Relaxed structures: P41212 MgAs4(100) on F-43m CdTe(110)

2 cells of MgAs4(100) on 6 of CdTe(110), with [010] along [1-1-1]; the film is strained by +4.7% and +0.9% in the plane and −2.3% along its normal. The learned potential PET-MAD placed the film on the substrate, for up to three pairs of terminations. DFT then relaxed up to 6 Å on each side of the interface, with the rest of the substrate held and the rest of the film rigid, and the same atoms of each slab alone.

The interface (144 As, 60 Cd, 36 Mg and 60 Te atoms), relaxed in r2SCAN+rVV10:
300
Lattice="9.2304 6.5269 0 -9.2304 13.0538 0 0 0 60.48" pbc="T T F"
Te -0.002 5.041 7.023
Te 4.613 5.041 7.023
Te -4.618 11.568 7.023
Te -0.002 11.568 7.023
Te 4.613 11.568 7.023
Te -0.002 18.095 7.023
Cd -2.311 3.733 7.83
Cd 2.304 3.733 7.83
Cd -6.927 10.26 7.83
Cd -2.311 10.26 7.83
Cd 2.304 10.26 7.83
Cd -2.311 16.787 7.83
Cd -0.001 6.459 9.443
Cd 4.614 6.459 9.443
Cd -4.616 12.986 9.443
Cd -0.001 12.986 9.443
Cd 4.614 12.986 9.443
Cd -0.001 19.512 9.443
Te -2.31 8.105 9.571
Te 2.305 8.105 9.571
Te 6.92 8.105 9.571
Te -6.926 14.632 9.571
Te -2.31 14.632 9.571
Te 2.305 14.632 9.571
Cd -2.308 3.263 11.834
Cd 2.308 3.264 11.834
Te 0 4.895 11.834
Te 4.615 4.895 11.834
Cd -6.923 9.79 11.834
Cd -2.308 9.79 11.834
Cd 2.308 9.79 11.834
Te -4.615 11.422 11.834
Te 0 11.422 11.834
Te 4.615 11.422 11.834
Cd -2.308 16.317 11.834
Te 0 17.949 11.834
Cd 0 0 14.141
Te 2.308 1.632 14.141
Cd -4.615 6.527 14.141
Cd 0 6.527 14.141
Cd 4.615 6.527 14.141
Te -2.308 8.159 14.141
Te 2.308 8.159 14.141
Te 6.923 8.159 14.141
Cd -4.615 13.054 14.141
Cd 0 13.054 14.141
Te -2.308 14.686 14.141
Te 2.308 14.686 14.141
Cd -2.308 3.263 16.449
Cd 2.308 3.264 16.449
Te 0 4.895 16.449
Te 4.615 4.895 16.449
Cd -6.923 9.79 16.449
Cd -2.308 9.79 16.449
Cd 2.308 9.79 16.449
Te -4.615 11.422 16.449
Te 0 11.422 16.449
Te 4.615 11.422 16.449
Cd -2.308 16.317 16.449
Te 0 17.949 16.449
Cd 0 0 18.757
Te 2.308 1.632 18.757
Cd -4.615 6.527 18.757
Cd 0 6.527 18.757
Cd 4.615 6.527 18.757
Te -2.308 8.159 18.757
Te 2.308 8.159 18.757
Te 6.923 8.159 18.757
Cd -4.615 13.054 18.757
Cd 0 13.054 18.757
Te -2.308 14.686 18.757
Te 2.308 14.686 18.757
Cd -2.308 3.263 21.064
Cd 2.308 3.264 21.064
Te 0 4.895 21.064
Te 4.615 4.895 21.064
Cd -6.923 9.79 21.064
Cd -2.308 9.79 21.064
Cd 2.308 9.79 21.064
Te -4.615 11.422 21.064
Te 0 11.422 21.064
Te 4.615 11.422 21.064
Cd -2.308 16.317 21.064
Te 0 17.949 21.064
Cd 0 0 23.372
Te 2.308 1.632 23.372
Cd -4.615 6.527 23.372
Cd 0 6.527 23.372
Cd 4.615 6.527 23.372
Te -2.308 8.159 23.372
Te 2.308 8.159 23.372
Te 6.923 8.159 23.372
Cd -4.615 13.054 23.372
Cd 0 13.054 23.372
Te -2.308 14.686 23.372
Te 2.308 14.686 23.372
Cd -2.238 10.167 25.324
Te -0.012 4.646 25.511
Cd 2.145 10.034 25.529
Te 4.753 11.118 25.495
Te 4.467 4.872 25.611
Cd -2.269 16.417 25.599
Cd -6.915 9.841 25.698
Cd 2.255 2.968 25.84
Te -4.646 11.555 25.751
Te -0.023 11.706 25.84
Te 0.039 18.051 25.771
Cd 6.995 9.379 25.984
Cd 0.411 6.86 27.031
Te -2.06 8.102 27.288
Te 2.437 14.126 27.425
Cd -4.69 13.659 27.645
Cd -4.005 6.14 27.716
Cd 5.009 6.571 27.689
Te 2.555 8.301 28.088
Te -2.785 15.594 28.191
Te 2.123 1.852 28.345
Cd -8.91 12.75 28.435
Te 7.094 8.096 28.545
Cd -0.217 14.554 28.455
Mg -1.094 9.523 29.346
As -0.948 12.114 29.511
As -5.169 10.066 29.6
As 0.379 16.847 29.824
Mg 3.324 13.679 30.009
As -4.538 12.508 30.101
As 5.23 11.872 30.191
As 1.012 8.293 30.29
As 1.281 12.044 30.444
As -3.213 9.201 30.864
Mg 5.612 9.332 31.323
As 2.226 16.276 31.318
As -2.427 12.636 31.392
As -1.35 16.853 31.508
As -6.132 13.298 31.736
Mg 0.961 6.001 31.774
As 0.676 3.361 31.852
As 5.293 6.67 31.903
As -3.491 6.972 31.929
As 1.32 10.096 31.94
As 1.609 13.915 32.168
As -5.098 15.463 32.331
As -0.492 18.905 32.462
As -3.026 10.697 32.724
As -1.197 7.167 32.809
As 3.55 10.32 32.814
As -1.477 3.399 33.015
As 3.194 6.639 33.124
Mg -0.985 14.717 33.19
Mg -5.62 11.348 33.46
As 2.157 2.956 33.758
As 6.739 6.292 33.834
Mg -0.901 9.688 33.914
Mg 3.626 12.894 33.854
As -3.5 15.218 34.203
As -8.134 11.98 34.309
As -1.329 5.404 34.484
As 3.314 8.646 34.571
As -5.367 8.947 34.704
As -0.702 12.309 34.679
As 2.981 4.991 34.905
As 7.572 8.361 34.882
As -4.254 13.121 35.16
As 0.361 16.384 35.16
As -3.58 5.335 35.367
As 1.035 8.598 35.367
As -3.134 9.047 35.739
As 1.481 12.31 35.739
Mg 0.88 1.135 35.869
Mg 5.495 4.399 35.869
Mg 0.869 6.043 36.424
Mg 5.484 9.306 36.424
As -2.245 12.675 36.563
As 2.37 15.939 36.563
As -5.896 13.51 36.928
As -1.28 16.773 36.928
As -3.39 7.008 37.138
As 1.225 10.271 37.138
As 0.663 3.443 37.334
As 5.278 6.706 37.334
As -3.058 10.613 37.606
As 1.558 13.877 37.606
As -5.052 15.613 37.799
As -0.437 18.877 37.799
As -1.116 7.086 38.006
As 3.499 10.35 38.006
As -1.558 3.376 38.37
As 3.057 6.639 38.37
Mg -5.572 11.285 38.504
Mg -0.957 14.549 38.504
Mg -0.948 9.642 39.063
Mg 3.667 12.906 39.063
As 2.169 3.007 39.203
As 6.784 6.271 39.203
As -8.027 11.961 39.57
As -3.412 15.225 39.57
As -1.307 5.414 39.776
As 3.308 8.677 39.776
As -5.355 8.975 39.97
As -0.739 12.238 39.97
As 2.98 5.073 40.24
As 7.595 8.337 40.24
As -4.254 13.121 40.435
As 0.361 16.384 40.435
As -3.58 5.335 40.641
As 1.035 8.598 40.641
As -3.134 9.047 41.014
As 1.481 12.31 41.014
Mg 0.88 1.135 41.143
Mg 5.495 4.399 41.143
Mg 0.869 6.043 41.699
Mg 5.484 9.306 41.699
As -2.245 12.675 41.838
As 2.37 15.939 41.838
As -5.896 13.51 42.203
As -1.28 16.773 42.203
As -3.39 7.008 42.413
As 1.225 10.271 42.413
As 0.663 3.443 42.608
As 5.278 6.706 42.608
As -3.058 10.613 42.881
As 1.558 13.877 42.881
As -5.052 15.613 43.073
As -0.437 18.877 43.073
As -1.116 7.086 43.281
As 3.499 10.35 43.281
As -1.558 3.376 43.645
As 3.057 6.639 43.645
Mg -5.572 11.285 43.779
Mg -0.957 14.549 43.779
Mg -0.948 9.642 44.338
Mg 3.667 12.906 44.338
As 2.169 3.007 44.478
As 6.784 6.271 44.478
As -8.027 11.961 44.844
As -3.412 15.225 44.844
As -1.307 5.414 45.051
As 3.308 8.677 45.051
As -5.355 8.975 45.245
As -0.739 12.238 45.245
As 2.98 5.073 45.515
As 7.595 8.337 45.515
As -4.254 13.121 45.71
As 0.361 16.384 45.71
As -3.58 5.335 45.916
As 1.035 8.598 45.916
As -3.134 9.047 46.288
As 1.481 12.31 46.288
Mg 0.88 1.135 46.418
Mg 5.495 4.399 46.418
Mg 0.869 6.043 46.974
Mg 5.484 9.306 46.974
As -2.245 12.675 47.112
As 2.37 15.939 47.112
As -5.896 13.51 47.478
As -1.28 16.773 47.478
As -3.39 7.008 47.688
As 1.225 10.271 47.688
As 0.663 3.443 47.883
As 5.278 6.706 47.883
As -3.028 10.608 48.146
As 1.587 13.871 48.146
As -5.04 15.612 48.258
As -0.425 18.875 48.258
As -1.137 7.052 48.577
As 3.479 10.316 48.577
As -1.511 3.362 49.001
As 3.104 6.626 49.001
Mg -5.528 11.306 48.976
Mg -0.912 14.57 48.976
Mg -0.942 9.546 49.574
Mg 3.673 12.81 49.574
As 2.262 3.102 49.712
As 6.877 6.366 49.712
As -8.006 11.836 49.946
As -3.391 15.099 49.946
As -1.22 5.419 50.379
As 3.395 8.683 50.379
As -5.449 8.939 50.574
As -0.834 12.202 50.574
As 3.08 5.082 50.886
As 7.696 8.345 50.886
As -4.513 13.196 50.994
As 0.102 16.46 50.994
Mg 1.114 1.084 51.209
Mg 5.729 4.348 51.209
As -3.524 5.21 51.158
As 1.091 8.474 51.158
As -3.141 9.182 51.509
As 1.475 12.445 51.509
As -4.246 7.122 52.272
As 0.369 10.386 52.272
As -2.504 12.65 52.353
As 2.111 15.914 52.353
As -5.982 13.94 52.783
As -1.367 17.204 52.783
Mg -5.647 11.459 53.236
Mg -1.032 14.723 53.236
As -3.149 10.588 53.501
As 1.467 13.852 53.501

The strained slab of P41212 MgAs4(100) alone (144 As and 36 Mg atoms), relaxed in r2SCAN+rVV10:
180
Lattice="9.2304 6.5269 0 -9.2304 13.0538 0 0 0 38.4" pbc="T T F"
As -5.453 8.857 7.081
As -0.838 12.121 7.08
Mg 3.763 12.728 7.35
Mg -0.852 9.464 7.35
As -3.178 5.168 7.799
As 1.438 8.432 7.799
As -3.296 8.797 8.251
As 1.318 12.061 8.25
As -4.437 12.267 8.339
As 0.179 15.53 8.339
As -2.128 12.606 9.076
As 2.487 15.869 9.076
Mg 0.92 6.323 9.367
Mg 5.534 9.586 9.366
As -6.029 13.583 9.439
As -1.413 16.846 9.439
As -3.397 6.739 9.637
As 1.218 10.003 9.636
As 0.738 3.58 9.719
As 5.355 6.843 9.715
As -3.174 10.528 10.024
As 1.441 13.792 10.023
As -5.037 15.668 10.231
As -0.422 18.932 10.23
As -1.23 7.168 10.66
As 3.385 10.432 10.66
As -1.408 3.458 10.888
As 3.21 6.722 10.888
Mg -5.662 11.342 11.093
Mg -1.047 14.605 11.093
As 2.182 3.092 11.614
As 6.796 6.355 11.613
Mg -0.935 9.666 11.652
Mg 3.68 12.93 11.652
As -8.09 11.962 12.056
As -3.474 15.226 12.056
As -1.319 5.45 12.355
As 3.295 8.714 12.354
As -5.37 8.988 12.468
As -0.755 12.251 12.468
As 3.027 5.117 12.718
As 7.642 8.379 12.718
As -4.271 13.116 12.938
As 0.344 16.38 12.938
As -3.596 5.33 13.144
As 1.019 8.593 13.144
As -3.151 9.042 13.516
As 1.465 12.306 13.516
Mg 0.864 1.13 13.646
Mg 5.479 4.394 13.646
Mg 0.853 6.038 14.201
Mg 5.468 9.301 14.201
As -2.262 12.67 14.34
As 2.354 15.934 14.34
As -5.912 13.505 14.705
As -1.297 16.768 14.705
As -3.406 7.003 14.915
As 1.209 10.266 14.915
As 0.647 3.438 15.111
As 5.262 6.702 15.111
As -3.074 10.609 15.384
As 1.541 13.872 15.384
As -5.069 15.609 15.576
As -0.454 18.872 15.576
As -1.133 7.082 15.783
As 3.483 10.345 15.783
As -1.575 3.371 16.147
As 3.04 6.634 16.147
Mg -5.589 11.28 16.281
Mg -0.974 14.544 16.281
Mg -0.964 9.637 16.84
Mg 3.651 12.901 16.84
As 2.152 3.002 16.98
As 6.768 6.266 16.98
As -8.043 11.957 17.347
As -3.428 15.22 17.347
As -1.323 5.409 17.553
As 3.292 8.672 17.553
As -5.371 8.97 17.747
As -0.756 12.233 17.747
As 2.963 5.069 18.017
As 7.579 8.332 18.017
As -4.271 13.116 18.212
As 0.344 16.38 18.212
As -3.596 5.33 18.419
As 1.019 8.593 18.419
As -3.151 9.042 18.791
As 1.465 12.306 18.791
Mg 0.864 1.13 18.921
Mg 5.479 4.394 18.921
Mg 0.853 6.038 19.476
Mg 5.468 9.301 19.476
As -2.262 12.67 19.615
As 2.354 15.934 19.615
As -5.912 13.505 19.98
As -1.297 16.768 19.98
As -3.406 7.003 20.19
As 1.209 10.266 20.19
As 0.647 3.438 20.386
As 5.262 6.702 20.386
As -3.074 10.609 20.658
As 1.541 13.872 20.658
As -5.069 15.609 20.851
As -0.454 18.872 20.851
As -1.133 7.082 21.058
As 3.483 10.345 21.058
As -1.575 3.371 21.422
As 3.04 6.634 21.422
Mg -5.589 11.28 21.556
Mg -0.974 14.544 21.556
Mg -0.964 9.637 22.115
Mg 3.651 12.901 22.115
As 2.152 3.002 22.255
As 6.768 6.266 22.255
As -8.043 11.957 22.622
As -3.428 15.22 22.622
As -1.323 5.409 22.828
As 3.292 8.672 22.828
As -5.371 8.97 23.022
As -0.756 12.233 23.022
As 2.963 5.069 23.292
As 7.579 8.332 23.292
As -4.271 13.116 23.487
As 0.344 16.38 23.487
As -3.596 5.33 23.693
As 1.019 8.593 23.693
As -3.151 9.042 24.066
As 1.465 12.306 24.066
Mg 0.864 1.13 24.195
Mg 5.479 4.394 24.195
Mg 0.853 6.038 24.751
Mg 5.468 9.301 24.751
As -2.262 12.67 24.89
As 2.354 15.934 24.89
As -5.912 13.505 25.255
As -1.297 16.768 25.255
As -3.406 7.003 25.465
As 1.209 10.266 25.465
As 0.647 3.438 25.66
As 5.262 6.702 25.66
As -3.045 10.603 25.923
As 1.571 13.867 25.923
As -5.056 15.607 26.035
As -0.441 18.87 26.035
As -1.153 7.048 26.354
As 3.462 10.311 26.354
As -1.528 3.358 26.778
As 3.087 6.621 26.778
Mg -5.544 11.302 26.753
Mg -0.929 14.565 26.753
Mg -0.959 9.542 27.351
Mg 3.656 12.805 27.351
As 2.246 3.098 27.489
As 6.861 6.361 27.489
As -8.022 11.831 27.724
As -3.407 15.094 27.724
As -1.236 5.415 28.156
As 3.379 8.678 28.156
As -5.465 8.934 28.351
As -0.85 12.198 28.351
As 3.064 5.077 28.663
As 7.679 8.341 28.663
As -4.529 13.192 28.771
As 0.086 16.455 28.771
As -3.541 5.206 28.936
As 1.075 8.469 28.936
Mg 1.097 1.079 28.986
Mg 5.712 4.343 28.986
As -3.157 9.177 29.286
As 1.458 12.441 29.286
As -4.263 7.118 30.049
As 0.352 10.381 30.049
As -2.521 12.646 30.13
As 2.095 15.909 30.13
As -5.998 13.936 30.56
As -1.383 17.199 30.56
Mg -5.663 11.455 31.013
Mg -1.048 14.718 31.013
As -3.165 10.584 31.278
As 1.45 13.847 31.278

The interface (144 As, 60 Cd, 36 Mg and 60 Te atoms), relaxed in r2SCAN+rVV10:
300
Lattice="9.2304 6.5269 0 -9.2304 13.0538 0 0 0 61.44" pbc="T T F"
Te -0.002 5.041 6.706
Te 4.613 5.041 6.706
Te -4.618 11.568 6.706
Te -0.002 11.568 6.706
Te 4.613 11.568 6.706
Te -0.002 18.095 6.706
Cd -2.311 3.733 7.512
Cd 2.304 3.733 7.512
Cd -6.927 10.26 7.512
Cd -2.311 10.26 7.512
Cd 2.304 10.26 7.512
Cd -2.311 16.787 7.512
Cd -0.001 6.459 9.126
Cd 4.614 6.459 9.126
Cd -4.616 12.986 9.126
Cd -0.001 12.986 9.126
Cd 4.614 12.986 9.126
Cd -0.001 19.512 9.126
Te -2.31 8.105 9.254
Te 2.305 8.105 9.254
Te 6.92 8.105 9.254
Te -6.926 14.632 9.254
Te -2.31 14.632 9.254
Te 2.305 14.632 9.254
Cd -2.308 3.263 11.516
Cd 2.308 3.264 11.516
Te 0 4.895 11.516
Te 4.615 4.895 11.516
Cd -6.923 9.79 11.516
Cd -2.308 9.79 11.516
Cd 2.308 9.79 11.516
Te -4.615 11.422 11.516
Te 0 11.422 11.516
Te 4.615 11.422 11.516
Cd -2.308 16.317 11.516
Te 0 17.949 11.516
Cd 0 0 13.824
Te 2.308 1.632 13.824
Cd -4.615 6.527 13.824
Cd 0 6.527 13.824
Cd 4.615 6.527 13.824
Te -2.308 8.159 13.824
Te 2.308 8.159 13.824
Te 6.923 8.159 13.824
Cd -4.615 13.054 13.824
Cd 0 13.054 13.824
Te -2.308 14.686 13.824
Te 2.308 14.686 13.824
Cd -2.308 3.263 16.132
Cd 2.308 3.264 16.132
Te 0 4.895 16.132
Te 4.615 4.895 16.132
Cd -6.923 9.79 16.132
Cd -2.308 9.79 16.132
Cd 2.308 9.79 16.132
Te -4.615 11.422 16.132
Te 0 11.422 16.132
Te 4.615 11.422 16.132
Cd -2.308 16.317 16.132
Te 0 17.949 16.132
Cd 0 0 18.439
Te 2.308 1.632 18.439
Cd -4.615 6.527 18.439
Cd 0 6.527 18.439
Cd 4.615 6.527 18.439
Te -2.308 8.159 18.439
Te 2.308 8.159 18.439
Te 6.923 8.159 18.439
Cd -4.615 13.054 18.439
Cd 0 13.054 18.439
Te -2.308 14.686 18.439
Te 2.308 14.686 18.439
Cd -2.308 3.263 20.747
Cd 2.308 3.264 20.747
Te 0 4.895 20.747
Te 4.615 4.895 20.747
Cd -6.923 9.79 20.747
Cd -2.308 9.79 20.747
Cd 2.308 9.79 20.747
Te -4.615 11.422 20.747
Te 0 11.422 20.747
Te 4.615 11.422 20.747
Cd -2.308 16.317 20.747
Te 0 17.949 20.747
Cd 0 0 23.054
Te 2.308 1.632 23.054
Cd -4.615 6.527 23.054
Cd 0 6.527 23.054
Cd 4.615 6.527 23.054
Te -2.308 8.159 23.054
Te 2.308 8.159 23.054
Te 6.923 8.159 23.054
Cd -4.615 13.054 23.054
Cd 0 13.054 23.054
Te -2.308 14.686 23.054
Te 2.308 14.686 23.054
Te -0.078 4.64 25.187
Cd 2.344 10.052 25.188
Te 4.614 4.75 25.279
Te -4.633 11.383 25.324
Cd -2.295 9.802 25.365
Cd 6.684 9.76 25.361
Te -0.03 11.524 25.378
Te 0.008 17.915 25.353
Cd 2.339 3.122 25.479
Cd -2.289 16.205 25.48
Cd 2.308 16.206 25.479
Te 4.622 11.657 25.553
Cd -0.241 6.899 26.68
Cd 0.07 0.496 27.127
Cd -4.583 13.51 27.099
Te 2.23 8.095 27.175
Cd 0.046 13.586 27.245
Te 6.673 7.953 27.515
Cd 4.39 6.262 27.603
Cd -4.499 7.046 27.794
Te -2.117 8.505 27.828
Te 2.358 1.783 27.956
Te -2.314 14.855 27.955
Te 2.313 14.968 27.998
Mg 6.116 9.891 29.57
Mg 1.223 7.314 29.677
As -0.559 3.206 29.825
As 3.592 6.144 30.109
As -3.948 5.846 30.263
As 0.757 9.796 30.404
As -0.222 5.324 30.823
As 4.187 8.402 30.781
As -1.492 9.691 31.388
As 3.105 12.649 31.37
Mg -0.832 1.436 31.811
Mg 3.771 4.481 32.082
As -2.298 5.875 32.09
As 2.224 9.12 32.193
As 5.846 8.362 32.567
As 1.278 5.166 32.745
As 3.475 14.55 32.908
As -5.238 15.037 32.934
As -0.615 18.476 32.868
As -1.224 11.41 33.091
As -1.639 7.994 33.154
As 3.062 11.16 33.289
As 1.282 14.873 33.44
As -3.438 11.71 33.536
As 0.522 3.049 33.557
As 5.159 6.293 33.582
As -7.61 12.028 33.868
As -2.996 15.281 33.919
Mg 0.907 7.396 34.144
Mg 5.621 10.623 34.087
Mg -3.61 8.953 34.723
Mg 1.011 12.227 34.723
As 2.562 2.532 34.844
As 7.218 5.86 34.831
As -1.165 3.438 35.247
As 3.442 6.718 35.238
As 1.391 16.519 35.283
As -3.259 13.321 35.398
As -3.847 6.383 35.583
As 0.758 9.671 35.597
As -7.557 13.526 35.826
As -2.916 16.847 35.818
As -0.315 5.55 36.056
As 4.3 8.813 36.056
As -5.605 10.073 36.262
As -0.99 13.336 36.262
As -1.436 9.624 36.634
As 3.18 12.888 36.634
Mg -0.835 1.219 36.764
Mg 3.78 4.482 36.764
Mg -5.439 12.628 37.319
Mg -0.824 15.892 37.319
As -2.325 5.996 37.458
As 2.291 9.259 37.458
As 1.326 5.161 37.823
As 5.941 8.425 37.823
As -5.795 8.4 38.033
As -1.18 11.663 38.033
As -5.233 15.228 38.229
As -0.618 18.492 38.229
As -1.512 8.058 38.502
As 3.103 11.321 38.502
As 0.482 3.058 38.694
As 5.098 6.321 38.694
As -3.454 11.585 38.901
As 1.162 14.848 38.901
As -7.627 12.032 39.265
As -3.012 15.295 39.265
Mg 1.003 7.386 39.4
Mg 5.618 10.649 39.4
Mg -3.622 9.029 39.958
Mg 0.993 12.292 39.958
As 2.492 2.61 40.098
As 7.107 5.873 40.098
As -1.158 3.446 40.465
As 3.457 6.71 40.465
As -3.263 13.257 40.671
As 1.352 16.521 40.671
As -3.831 6.433 40.866
As 0.785 9.696 40.866
As -7.55 13.598 41.136
As -2.935 16.861 41.136
As -0.315 5.55 41.33
As 4.3 8.813 41.33
As -5.605 10.073 41.537
As -0.99 13.336 41.537
As -1.436 9.624 41.909
As 3.18 12.888 41.909
Mg -0.835 1.219 42.039
Mg 3.78 4.482 42.039
Mg -5.439 12.628 42.594
Mg -0.824 15.892 42.594
As -2.325 5.996 42.733
As 2.291 9.259 42.733
As 1.326 5.161 43.098
As 5.941 8.425 43.098
As -5.795 8.4 43.308
As -1.18 11.663 43.308
As -5.233 15.228 43.504
As -0.618 18.492 43.504
As -1.512 8.058 43.776
As 3.103 11.321 43.776
As 0.482 3.058 43.969
As 5.098 6.321 43.969
As -3.454 11.585 44.176
As 1.162 14.848 44.176
As -7.627 12.032 44.54
As -3.012 15.295 44.54
Mg 1.003 7.386 44.674
Mg 5.618 10.649 44.674
Mg -3.622 9.029 45.233
Mg 0.993 12.292 45.233
As 2.492 2.61 45.373
As 7.107 5.873 45.373
As -1.158 3.446 45.74
As 3.457 6.71 45.74
As -3.263 13.257 45.946
As 1.352 16.521 45.946
As -3.831 6.433 46.14
As 0.785 9.696 46.14
As -7.55 13.598 46.41
As -2.935 16.861 46.41
As -0.315 5.55 46.605
As 4.3 8.813 46.605
As -5.605 10.073 46.811
As -0.99 13.336 46.811
As -1.436 9.624 47.184
As 3.18 12.888 47.184
Mg -0.835 1.219 47.313
Mg 3.78 4.482 47.313
Mg -5.439 12.628 47.869
Mg -0.824 15.892 47.869
As -2.325 5.996 48.008
As 2.291 9.259 48.008
As 1.326 5.161 48.373
As 5.941 8.425 48.373
As -5.795 8.4 48.583
As -1.18 11.663 48.583
As -5.233 15.228 48.778
As -0.618 18.492 48.778
As -1.535 8.047 49.037
As 3.08 11.31 49.037
As 0.482 3.065 49.261
As 5.098 6.329 49.261
As -3.454 11.555 49.38
As 1.161 14.818 49.38
As -7.606 12.098 49.772
As -2.991 15.361 49.772
Mg 0.931 7.374 49.977
Mg 5.546 10.638 49.977
Mg -3.624 8.984 50.516
Mg 0.991 12.247 50.516
As 2.501 2.616 50.685
As 7.116 5.879 50.685
As -1.123 3.608 50.989
As 3.492 6.872 50.989
As -3.244 13.291 51.052
As 1.371 16.554 51.052
As -3.906 6.423 51.412
As 0.71 9.687 51.412
As -7.521 13.598 51.696
As -2.905 16.861 51.696
As -0.406 5.671 51.756
As 4.21 8.934 51.756
As -5.666 10.005 52.006
As -1.051 13.269 52.006
As -1.512 9.627 52.395
As 3.103 12.891 52.395
Mg -5.249 12.515 52.693
Mg -0.633 15.779 52.693
As -2.307 6.006 53.226
As 2.309 9.27 53.226
As -1.536 11.693 53.806
As 3.079 14.957 53.806
As -1.563 8.084 54.277
As 3.052 11.348 54.277
Mg -3.802 9.415 54.63
Mg 0.813 12.678 54.63
As -3.702 11.993 54.77
As 0.913 15.257 54.77

The strained slab of P41212 MgAs4(100) alone (144 As and 36 Mg atoms), relaxed in r2SCAN+rVV10:
180
Lattice="9.2304 6.5269 0 -9.2304 13.0538 0 0 0 38.4" pbc="T T F"
As -0.857 3.087 6.679
As 3.759 6.35 6.679
Mg 1.289 7.095 6.837
Mg 5.904 10.358 6.837
As -3.845 6.393 7.233
As 0.77 9.656 7.234
As -0.405 5.212 7.682
As 4.21 8.475 7.682
As -1.473 9.557 8.24
As 3.143 12.82 8.24
Mg -0.914 1.402 8.741
Mg 3.701 4.665 8.741
As -2.363 5.888 9.079
As 2.253 9.151 9.079
As 1.203 5.111 9.521
As 5.818 8.375 9.522
As -5.269 15.189 9.768
As -0.653 18.453 9.769
As -1.194 11.321 9.925
As 3.422 14.583 9.926
As -1.577 7.981 10.11
As 3.038 11.244 10.111
As 0.482 3.027 10.449
As 5.097 6.29 10.45
As -3.405 11.681 10.368
As 1.21 14.945 10.367
As -7.655 12.045 10.781
As -3.042 15.309 10.781
Mg 0.944 7.369 11.004
Mg 5.56 10.633 11.004
Mg -3.617 8.962 11.601
Mg 0.998 12.225 11.601
As 2.543 2.585 11.709
As 7.158 5.849 11.71
As -1.203 3.437 12.136
As 3.412 6.7 12.136
As -3.275 13.303 12.225
As 1.341 16.566 12.225
As -3.879 6.393 12.473
As 0.736 9.656 12.473
As -7.564 13.571 12.71
As -2.949 16.834 12.71
As -0.344 5.547 12.937
As 4.271 8.81 12.937
As -5.634 10.07 13.143
As -1.019 13.334 13.143
As -1.464 9.621 13.515
As 3.151 12.885 13.515
Mg 3.752 4.479 13.645
Mg 8.367 7.743 13.645
Mg -5.467 12.625 14.201
Mg -0.852 15.889 14.201
As -2.353 5.993 14.339
As 2.262 9.257 14.339
As 1.297 5.158 14.705
As 5.913 8.422 14.705
As -5.824 8.397 14.915
As -1.209 11.66 14.915
As -5.262 15.225 15.11
As -0.646 18.489 15.11
As -1.541 8.055 15.383
As 3.074 11.318 15.383
As 0.454 3.055 15.575
As 5.069 6.318 15.575
As -3.482 11.582 15.783
As 1.133 14.845 15.783
As -7.655 12.029 16.147
As -3.04 15.292 16.147
Mg 0.974 7.383 16.281
Mg 5.589 10.646 16.281
Mg -3.65 9.026 16.84
Mg 0.965 12.289 16.84
As 2.463 2.607 16.98
As 7.079 5.871 16.98
As -1.187 3.443 17.346
As 3.428 6.707 17.346
As -3.292 13.254 17.552
As 1.324 16.518 17.552
As -3.859 6.43 17.747
As 0.756 9.693 17.747
As -7.578 13.595 18.017
As -2.963 16.858 18.017
As -0.344 5.547 18.212
As 4.271 8.81 18.212
As -5.634 10.07 18.418
As -1.019 13.334 18.418
As -1.464 9.621 18.79
As 3.151 12.885 18.79
Mg 3.752 4.479 18.92
Mg 8.367 7.743 18.92
Mg -5.467 12.625 19.476
Mg -0.852 15.889 19.476
As -2.353 5.993 19.614
As 2.262 9.257 19.614
As 1.297 5.158 19.98
As 5.913 8.422 19.98
As -5.824 8.397 20.19
As -1.209 11.66 20.19
As -5.262 15.225 20.385
As -0.646 18.489 20.385
As -1.541 8.055 20.658
As 3.074 11.318 20.658
As 0.454 3.055 20.85
As 5.069 6.318 20.85
As -3.482 11.582 21.058
As 1.133 14.845 21.058
As -7.655 12.029 21.421
As -3.04 15.292 21.421
Mg 0.974 7.383 21.556
Mg 5.589 10.646 21.556
Mg -3.65 9.026 22.115
Mg 0.965 12.289 22.115
As 2.463 2.607 22.255
As 7.079 5.871 22.255
As -1.187 3.443 22.621
As 3.428 6.707 22.621
As -3.292 13.254 22.827
As 1.324 16.518 22.827
As -3.859 6.43 23.022
As 0.756 9.693 23.022
As -7.578 13.595 23.292
As -2.963 16.858 23.292
As -0.344 5.547 23.487
As 4.271 8.81 23.487
As -5.634 10.07 23.693
As -1.019 13.334 23.693
As -1.464 9.621 24.065
As 3.151 12.885 24.065
Mg 3.752 4.479 24.195
Mg 8.367 7.743 24.195
Mg -5.467 12.625 24.75
Mg -0.852 15.889 24.75
As -2.353 5.993 24.889
As 2.262 9.257 24.889
As 1.297 5.158 25.255
As 5.913 8.422 25.255
As -5.824 8.397 25.465
As -1.209 11.66 25.465
As -5.262 15.225 25.66
As -0.646 18.489 25.66
As -1.564 8.044 25.919
As 3.052 11.307 25.919
As 0.454 3.062 26.142
As 5.069 6.326 26.142
As -3.483 11.552 26.261
As 1.132 14.815 26.261
As -7.634 12.095 26.653
As -3.019 15.358 26.653
Mg 0.903 7.371 26.858
Mg 5.518 10.635 26.858
Mg -3.652 8.981 27.397
Mg 0.963 12.244 27.397
As 2.472 2.613 27.566
As 7.088 5.876 27.566
As -1.151 3.605 27.87
As 3.464 6.869 27.87
As -3.272 13.288 27.934
As 1.343 16.551 27.934
As -3.934 6.42 28.294
As 0.681 9.684 28.294
As -0.434 5.668 28.638
As 4.181 8.931 28.638
As -7.549 13.595 28.577
As -2.934 16.858 28.577
As -5.694 10.002 28.887
As -1.079 13.266 28.887
As -1.541 9.625 29.276
As 3.075 12.888 29.276
Mg -5.277 12.513 29.575
Mg -0.662 15.776 29.575
As -2.335 6.003 30.108
As 2.28 9.267 30.108
As -1.565 11.69 30.687
As 3.05 14.954 30.687
As -1.592 8.082 31.158
As 3.024 11.345 31.158
Mg -3.831 9.412 31.511
Mg 0.785 12.675 31.511
As -3.731 11.99 31.652
As 0.885 15.254 31.652
